AuSnAs (R3m)

This crystal was modelled from AuSiAs (R3m; itself a constructed crystal) by replacing Si by Sn.

We optimised the atoms and lattice with plane-wave r2SCAN in VASP, keeping the symmetry. We then ran the hybrid HSE06 (VASP) and RPA@r2SCAN (VASP) on the result. For comparison we relaxed it with PBEsol (Quantum ESPRESSO).

Computing times, on virtual CPUs of a shared Intel Xeon server
Method | k-points | One run
r2SCAN (VASP) | 9×9×9 | not given
PBEsol (Quantum ESPRESSO) | 9×9×9 | 2.6 min on 2 CPUs
SCAN (GPAW) | 9×9×9 | not given
OFR2 (VASP) | 9×9×9 | not given
r2SCAN0 (VASP) | 5×5×5 | not given
HSE06 (VASP) | 5×5×5 | not given
RPA@r2SCAN (VASP) | n/a | not given
One run is the wall time to compute the 3-atom cell from scratch, at fixed geometry with those k-points, plus any analysis of its bands, orbitals and charges, which differs between methods. The RPA's time for a cell covers about twenty starts of its program, on the primitive cell and several k-meshes, which count as one run.

The RPA's numerical error is about 5 meV per atom in a crystal with a clear gap and 15 in one without, or at times three times that, so it doesn't resolve smaller differences.

Property | Method and value
Band gap (eV) | r2SCAN gives 0.92, HSE06 gives 1.33, PBEsol gives 0.51
Formation energy (eV/atom) | r2SCAN gives −0.023, PBEsol gives 0.104, RPA@r2SCAN gives 0.034
Volume per atom (Å³) | r2SCAN gives 29.39, PBEsol gives 28.93
Bulk modulus (GPa) | PBEsol gives 49
Harmonic-mean electron mass (m_e) | r2SCAN gives 0.078, PBEsol gives 0.064
Harmonic-mean hole mass (m_e) | PBEsol gives 0.22

In r2SCAN the gap is indirect. r2SCAN0 typically makes a semiconductor's gap 0.7 eV too wide. The hybrid r2SCAN0 in the program VASP disagrees on the band gap, giving 2.05 eV. PBEsol+D3 in the program GPAW disagrees on the harmonic-mean electron mass, giving 0.185 m_e.

At 0 K, r2SCAN finds no imaginary vibration at the zone centre.

The crystal is trigonal (R3m). Its primitive cell in POSCAR format:
AuSnAs
1.0
2.0197 3.4982 0
-2.0197 3.4982 0
0 -2.3321 6.24
Sn As Au
1 1 1
Direct
0.8681 0.8681 0.6043
0.1359 0.1359 0.4078
0.0057 0.0057 0.017